Relaxed structures from a DFT study of C2H6 adsorbed on Si-terminated C49-TiSi2(021) (axes a < c < b)

They can include metastable forms and reference structures, such as a clean host or a free molecule. Learned potentials proposed many of the starting structures, and made any amorphous part.

A slab (C2H6Si60Ti30), relaxed in rev-vdW-DF2 with the first 50 atoms held:
98
Lattice="11.7086 0 0 -1.6479 11.592 0 0 0 25" pbc="T T F"
Si 1.822 2.099 6
Si 10.859 4.418 6
Si 8.188 6.736 6
Si 5.517 9.055 6
Si 2.845 11.373 6
Si 8.806 2.053 6.371
Si 6.135 4.371 6.371
Si 3.464 6.689 6.371
Si 0.793 9.008 6.371
Si 9.83 11.326 6.371
Ti 7.108 0.096 7.026
Ti 4.437 2.414 7.026
Ti 1.766 4.732 7.026
Ti -0.906 7.051 7.026
Ti 8.132 9.369 7.026
Ti 11.299 2.226 7.299
Ti 8.627 4.544 7.299
Ti 5.956 6.863 7.299
Ti 3.285 9.181 7.299
Ti 0.614 11.499 7.299
Si 9.6 0.269 7.954
Si 6.929 2.587 7.954
Si 4.258 4.906 7.954
Si 1.586 7.224 7.954
Si -1.085 9.543 7.954
Si 4.876 0.222 8.325
Si 2.205 2.541 8.325
Si -0.466 4.859 8.325
Si 8.571 7.177 8.325
Si 5.9 9.496 8.325
Si 0.732 0.844 9.162
Si 9.77 3.162 9.162
Si 7.098 5.481 9.162
Si 4.427 7.799 9.162
Si 1.756 10.117 9.162
Si 7.717 0.797 9.533
Si 5.045 3.115 9.533
Si 2.374 5.434 9.533
Si -0.297 7.752 9.533
Si 8.74 10.07 9.533
Ti 3.347 1.158 10.188
Ti 0.676 3.477 10.188
Ti 9.713 5.795 10.188
Ti 7.042 8.114 10.188
Ti 4.371 10.432 10.188
Ti 10.209 0.97 10.46
Ti 7.538 3.289 10.46
Ti 4.866 5.607 10.46
Ti 2.195 7.926 10.46
Ti -0.476 10.244 10.46
Si 5.844 1.337 11.136
Si 3.172 3.656 11.136
Si 0.501 5.974 11.136
Si 9.539 8.292 11.135
Si 6.867 10.611 11.135
Si 1.149 1.324 11.516
Si 10.186 3.642 11.516
Si 7.515 5.96 11.515
Si 4.844 8.279 11.516
Si 2.172 10.597 11.516
Si 8.715 1.947 12.326
Si 6.044 4.266 12.327
Si 3.372 6.583 12.323
Si 0.701 8.903 12.326
Si 9.739 11.221 12.326
Si 3.925 1.825 12.811
Si 1.254 4.143 12.813
Si 10.291 6.461 12.814
Si 7.622 8.78 12.809
Si 4.948 11.099 12.814
Ti 11.251 2.171 13.337
Ti 8.579 4.489 13.337
Ti 5.907 6.809 13.336
Ti 3.237 9.125 13.336
Ti 0.566 11.444 13.338
Ti 6.461 2.049 13.615
Ti 3.79 4.366 13.614
Ti 1.118 6.685 13.615
Ti 10.155 9.004 13.614
Ti 7.485 11.322 13.614
Si 4.792 0.131 14.366
Si 2.123 2.445 14.366
Si -0.549 4.763 14.366
Si 8.486 7.084 14.366
Si 5.822 9.399 14.361
Si 8.887 2.145 14.642
Si 6.215 4.465 14.644
Si 3.544 6.779 14.639
Si 0.872 9.1 14.643
Si 9.91 11.419 14.643
H 3.328 9.306 16.902
H 5.418 7.863 17.164
C 3.92 9.305 17.832
H 4.589 10.178 17.79
H 4.037 7.131 18.012
C 4.705 8.006 17.992
H 3.22 9.459 18.666
H 5.285 8 18.926

A slab (C2H6Si60Ti30), relaxed in rev-vdW-DF2 with the first 50 atoms held:
98
Lattice="11.7086 0 0 -1.6479 11.592 0 0 0 25" pbc="T T F"
Si 1.822 2.099 6
Si 10.859 4.418 6
Si 8.188 6.736 6
Si 5.517 9.055 6
Si 2.845 11.373 6
Si 8.806 2.053 6.371
Si 6.135 4.371 6.371
Si 3.464 6.689 6.371
Si 0.793 9.008 6.371
Si 9.83 11.326 6.371
Ti 7.108 0.096 7.026
Ti 4.437 2.414 7.026
Ti 1.766 4.732 7.026
Ti -0.906 7.051 7.026
Ti 8.132 9.369 7.026
Ti 11.299 2.226 7.299
Ti 8.627 4.544 7.299
Ti 5.956 6.863 7.299
Ti 3.285 9.181 7.299
Ti 0.614 11.499 7.299
Si 9.6 0.269 7.954
Si 6.929 2.587 7.954
Si 4.258 4.906 7.954
Si 1.586 7.224 7.954
Si -1.085 9.543 7.954
Si 4.876 0.222 8.325
Si 2.205 2.541 8.325
Si -0.466 4.859 8.325
Si 8.571 7.177 8.325
Si 5.9 9.496 8.325
Si 0.732 0.844 9.162
Si 9.77 3.162 9.162
Si 7.098 5.481 9.162
Si 4.427 7.799 9.162
Si 1.756 10.117 9.162
Si 7.717 0.797 9.533
Si 5.045 3.115 9.533
Si 2.374 5.434 9.533
Si -0.297 7.752 9.533
Si 8.74 10.07 9.533
Ti 3.347 1.158 10.188
Ti 0.676 3.477 10.188
Ti 9.713 5.795 10.188
Ti 7.042 8.114 10.188
Ti 4.371 10.432 10.188
Ti 10.209 0.97 10.46
Ti 7.538 3.289 10.46
Ti 4.866 5.607 10.46
Ti 2.195 7.926 10.46
Ti -0.476 10.244 10.46
Si 5.844 1.337 11.136
Si 3.172 3.655 11.136
Si 0.501 5.974 11.136
Si 9.539 8.292 11.136
Si 6.867 10.611 11.135
Si 1.149 1.324 11.516
Si 10.186 3.642 11.516
Si 7.515 5.96 11.515
Si 4.844 8.279 11.515
Si 2.172 10.597 11.516
Si 8.715 1.948 12.326
Si 6.044 4.266 12.327
Si 3.372 6.583 12.323
Si 0.702 8.903 12.327
Si 9.739 11.221 12.326
Si 3.926 1.824 12.813
Si 1.254 4.143 12.813
Si 10.29 6.462 12.814
Si 7.622 8.78 12.809
Si 4.948 11.1 12.812
Ti 11.251 2.171 13.337
Ti 8.579 4.489 13.337
Ti 5.907 6.809 13.335
Ti 3.238 9.125 13.336
Ti 0.566 11.444 13.338
Ti 6.461 2.049 13.615
Ti 3.79 4.366 13.614
Ti 1.118 6.685 13.615
Ti 10.156 9.004 13.615
Ti 7.485 11.322 13.614
Si 4.794 0.127 14.367
Si 2.123 2.445 14.366
Si -0.549 4.763 14.366
Si 8.486 7.084 14.367
Si 5.82 9.401 14.36
Si 8.887 2.145 14.642
Si 6.215 4.465 14.644
Si 3.543 6.779 14.638
Si 0.874 9.1 14.643
Si 9.91 11.419 14.642
H 3.472 9.039 17.036
H 5.645 7.695 17.061
H 4.789 9.981 17.756
C 4.171 9.08 17.887
C 5.03 7.821 17.967
H 4.412 6.916 18.076
H 5.718 7.858 18.824
H 3.57 9.216 18.798

A slab (C2H6Si60Ti30), relaxed in rev-vdW-DF2 with the first 50 atoms held:
98
Lattice="11.7086 0 0 -1.6479 11.592 0 0 0 25" pbc="T T F"
Si 1.822 2.099 6
Si 10.859 4.418 6
Si 8.188 6.736 6
Si 5.517 9.055 6
Si 2.845 11.373 6
Si 8.806 2.053 6.371
Si 6.135 4.371 6.371
Si 3.464 6.689 6.371
Si 0.793 9.008 6.371
Si 9.83 11.326 6.371
Ti 7.108 0.096 7.026
Ti 4.437 2.414 7.026
Ti 1.766 4.732 7.026
Ti -0.906 7.051 7.026
Ti 8.132 9.369 7.026
Ti 11.299 2.226 7.299
Ti 8.627 4.544 7.299
Ti 5.956 6.863 7.299
Ti 3.285 9.181 7.299
Ti 0.614 11.499 7.299
Si 9.6 0.269 7.954
Si 6.929 2.587 7.954
Si 4.258 4.906 7.954
Si 1.586 7.224 7.954
Si -1.085 9.543 7.954
Si 4.876 0.222 8.325
Si 2.205 2.541 8.325
Si -0.466 4.859 8.325
Si 8.571 7.177 8.325
Si 5.9 9.496 8.325
Si 0.732 0.844 9.162
Si 9.77 3.162 9.162
Si 7.098 5.481 9.162
Si 4.427 7.799 9.162
Si 1.756 10.117 9.162
Si 7.717 0.797 9.533
Si 5.045 3.115 9.533
Si 2.374 5.434 9.533
Si -0.297 7.752 9.533
Si 8.74 10.07 9.533
Ti 3.347 1.158 10.188
Ti 0.676 3.477 10.188
Ti 9.713 5.795 10.188
Ti 7.042 8.114 10.188
Ti 4.371 10.432 10.188
Ti 10.209 0.97 10.46
Ti 7.538 3.289 10.46
Ti 4.866 5.607 10.46
Ti 2.195 7.926 10.46
Ti -0.476 10.244 10.46
Si 5.843 1.337 11.136
Si 3.172 3.655 11.136
Si 0.501 5.974 11.136
Si 9.539 8.292 11.136
Si 6.867 10.611 11.135
Si 1.149 1.323 11.516
Si 10.186 3.642 11.516
Si 7.515 5.96 11.516
Si 4.844 8.279 11.516
Si 2.172 10.597 11.516
Si 8.715 1.948 12.326
Si 6.044 4.266 12.327
Si 3.372 6.583 12.323
Si 0.702 8.903 12.327
Si 9.739 11.221 12.326
Si 3.925 1.823 12.814
Si 1.254 4.143 12.813
Si 10.291 6.462 12.813
Si 7.621 8.78 12.812
Si 4.948 11.099 12.811
Ti 11.251 2.171 13.337
Ti 8.579 4.489 13.338
Ti 5.907 6.808 13.336
Ti 3.238 9.125 13.337
Ti 0.566 11.444 13.338
Ti 6.461 2.048 13.615
Ti 3.79 4.366 13.614
Ti 1.118 6.685 13.614
Ti 10.156 9.004 13.615
Ti 7.484 11.322 13.614
Si 4.795 0.125 14.367
Si 2.122 2.445 14.366
Si -0.549 4.764 14.366
Si 8.488 7.083 14.366
Si 5.817 9.403 14.361
Si 8.887 2.145 14.643
Si 6.215 4.465 14.643
Si 3.543 6.778 14.638
Si 0.874 9.1 14.644
Si 9.91 11.419 14.642
H 6.087 7.343 17.002
H 3.919 8.687 17.118
H 4.814 6.406 17.812
C 5.434 7.312 17.889
C 4.577 8.571 17.994
H 5.199 9.476 18.055
H 6.084 7.194 18.769
H 3.933 8.545 18.886

A slab (C2H6Si60Ti30), relaxed in rev-vdW-DF2 with the first 50 atoms held:
98
Lattice="11.7086 0 0 -1.6479 11.592 0 0 0 25" pbc="T T F"
Si 1.822 2.099 6
Si 10.859 4.418 6
Si 8.188 6.736 6
Si 5.517 9.055 6
Si 2.845 11.373 6
Si 8.806 2.053 6.371
Si 6.135 4.371 6.371
Si 3.464 6.689 6.371
Si 0.793 9.008 6.371
Si 9.83 11.326 6.371
Ti 7.108 0.096 7.026
Ti 4.437 2.414 7.026
Ti 1.766 4.732 7.026
Ti -0.906 7.051 7.026
Ti 8.132 9.369 7.026
Ti 11.299 2.226 7.299
Ti 8.627 4.544 7.299
Ti 5.956 6.863 7.299
Ti 3.285 9.181 7.299
Ti 0.614 11.499 7.299
Si 9.6 0.269 7.954
Si 6.929 2.587 7.954
Si 4.258 4.906 7.954
Si 1.586 7.224 7.954
Si -1.085 9.543 7.954
Si 4.876 0.222 8.325
Si 2.205 2.541 8.325
Si -0.466 4.859 8.325
Si 8.571 7.177 8.325
Si 5.9 9.496 8.325
Si 0.732 0.844 9.162
Si 9.77 3.162 9.162
Si 7.098 5.481 9.162
Si 4.427 7.799 9.162
Si 1.756 10.117 9.162
Si 7.717 0.797 9.533
Si 5.045 3.115 9.533
Si 2.374 5.434 9.533
Si -0.297 7.752 9.533
Si 8.74 10.07 9.533
Ti 3.347 1.158 10.188
Ti 0.676 3.477 10.188
Ti 9.713 5.795 10.188
Ti 7.042 8.114 10.188
Ti 4.371 10.432 10.188
Ti 10.209 0.97 10.46
Ti 7.538 3.289 10.46
Ti 4.866 5.607 10.46
Ti 2.195 7.926 10.46
Ti -0.476 10.244 10.46
Si 5.844 1.337 11.136
Si 3.172 3.656 11.135
Si 0.501 5.974 11.136
Si 9.539 8.292 11.136
Si 6.867 10.611 11.135
Si 1.149 1.323 11.516
Si 10.186 3.642 11.516
Si 7.515 5.96 11.515
Si 4.844 8.279 11.516
Si 2.172 10.597 11.516
Si 8.715 1.947 12.326
Si 6.045 4.266 12.327
Si 3.372 6.583 12.322
Si 0.701 8.903 12.326
Si 9.739 11.221 12.326
Si 3.925 1.825 12.812
Si 1.254 4.143 12.813
Si 10.291 6.462 12.814
Si 7.621 8.78 12.81
Si 4.948 11.098 12.814
Ti 11.251 2.171 13.337
Ti 8.579 4.489 13.337
Ti 5.907 6.809 13.336
Ti 3.237 9.124 13.336
Ti 0.567 11.444 13.338
Ti 6.461 2.049 13.615
Ti 3.79 4.367 13.614
Ti 1.119 6.685 13.615
Ti 10.155 9.004 13.614
Ti 7.485 11.322 13.614
Si 4.792 0.131 14.366
Si 2.123 2.445 14.366
Si -0.549 4.764 14.366
Si 8.486 7.084 14.367
Si 5.822 9.4 14.363
Si 8.887 2.145 14.642
Si 6.215 4.465 14.644
Si 3.543 6.779 14.637
Si 0.872 9.099 14.642
Si 9.91 11.419 14.643
H 3.311 9.33 16.849
H 5.359 7.856 17.21
C 3.822 9.28 17.824
H 3.913 7.099 17.915
H 4.495 10.148 17.881
C 4.585 7.968 17.986
H 3.054 9.398 18.602
H 5.089 7.915 18.961

A slab (C2H6Si60Ti30), relaxed in rev-vdW-DF2 with the first 50 atoms held:
98
Lattice="11.7086 0 0 -1.6479 11.592 0 0 0 25" pbc="T T F"
Si 1.822 2.099 6
Si 10.859 4.418 6
Si 8.188 6.736 6
Si 5.517 9.055 6
Si 2.845 11.373 6
Si 8.806 2.053 6.371
Si 6.135 4.371 6.371
Si 3.464 6.689 6.371
Si 0.793 9.008 6.371
Si 9.83 11.326 6.371
Ti 7.108 0.096 7.026
Ti 4.437 2.414 7.026
Ti 1.766 4.732 7.026
Ti -0.906 7.051 7.026
Ti 8.132 9.369 7.026
Ti 11.299 2.226 7.299
Ti 8.627 4.544 7.299
Ti 5.956 6.863 7.299
Ti 3.285 9.181 7.299
Ti 0.614 11.499 7.299
Si 9.6 0.269 7.954
Si 6.929 2.587 7.954
Si 4.258 4.906 7.954
Si 1.586 7.224 7.954
Si -1.085 9.543 7.954
Si 4.876 0.222 8.325
Si 2.205 2.541 8.325
Si -0.466 4.859 8.325
Si 8.571 7.177 8.325
Si 5.9 9.496 8.325
Si 0.732 0.844 9.162
Si 9.77 3.162 9.162
Si 7.098 5.481 9.162
Si 4.427 7.799 9.162
Si 1.756 10.117 9.162
Si 7.717 0.797 9.533
Si 5.045 3.115 9.533
Si 2.374 5.434 9.533
Si -0.297 7.752 9.533
Si 8.74 10.07 9.533
Ti 3.347 1.158 10.188
Ti 0.676 3.477 10.188
Ti 9.713 5.795 10.188
Ti 7.042 8.114 10.188
Ti 4.371 10.432 10.188
Ti 10.209 0.97 10.46
Ti 7.538 3.289 10.46
Ti 4.866 5.607 10.46
Ti 2.195 7.926 10.46
Ti -0.476 10.244 10.46
Si 5.844 1.337 11.136
Si 3.173 3.655 11.136
Si 0.502 5.974 11.136
Si 9.539 8.292 11.135
Si 6.867 10.611 11.136
Si 1.149 1.324 11.516
Si 10.186 3.642 11.516
Si 7.515 5.961 11.515
Si 4.843 8.279 11.516
Si 2.172 10.597 11.516
Si 8.716 1.948 12.327
Si 6.043 4.265 12.323
Si 3.373 6.584 12.327
Si 0.702 8.903 12.326
Si 9.739 11.221 12.326
Si 3.925 1.824 12.813
Si 1.254 4.143 12.813
Si 10.292 6.461 12.812
Si 7.62 8.781 12.81
Si 4.949 11.097 12.814
Ti 11.25 2.171 13.338
Ti 8.578 4.49 13.336
Ti 5.91 6.806 13.336
Ti 3.237 9.126 13.338
Ti 0.565 11.444 13.337
Ti 6.461 2.048 13.614
Ti 3.789 4.367 13.614
Ti 1.119 6.685 13.615
Ti 10.156 9.004 13.614
Ti 7.484 11.322 13.615
Si 4.794 0.127 14.366
Si 2.122 2.445 14.366
Si -0.549 4.764 14.366
Si 8.488 7.085 14.36
Si 5.819 9.399 14.367
Si 8.886 2.147 14.643
Si 6.214 4.46 14.638
Si 3.546 6.782 14.644
Si 0.873 9.1 14.642
Si 9.91 11.419 14.643
H 8.839 5.209 17.024
H 6.596 6.423 17.077
H 7.583 4.163 17.718
C 8.143 5.098 17.871
C 7.209 6.3 17.985
H 7.771 7.235 18.125
H 8.75 4.975 18.78
H 6.518 6.194 18.834
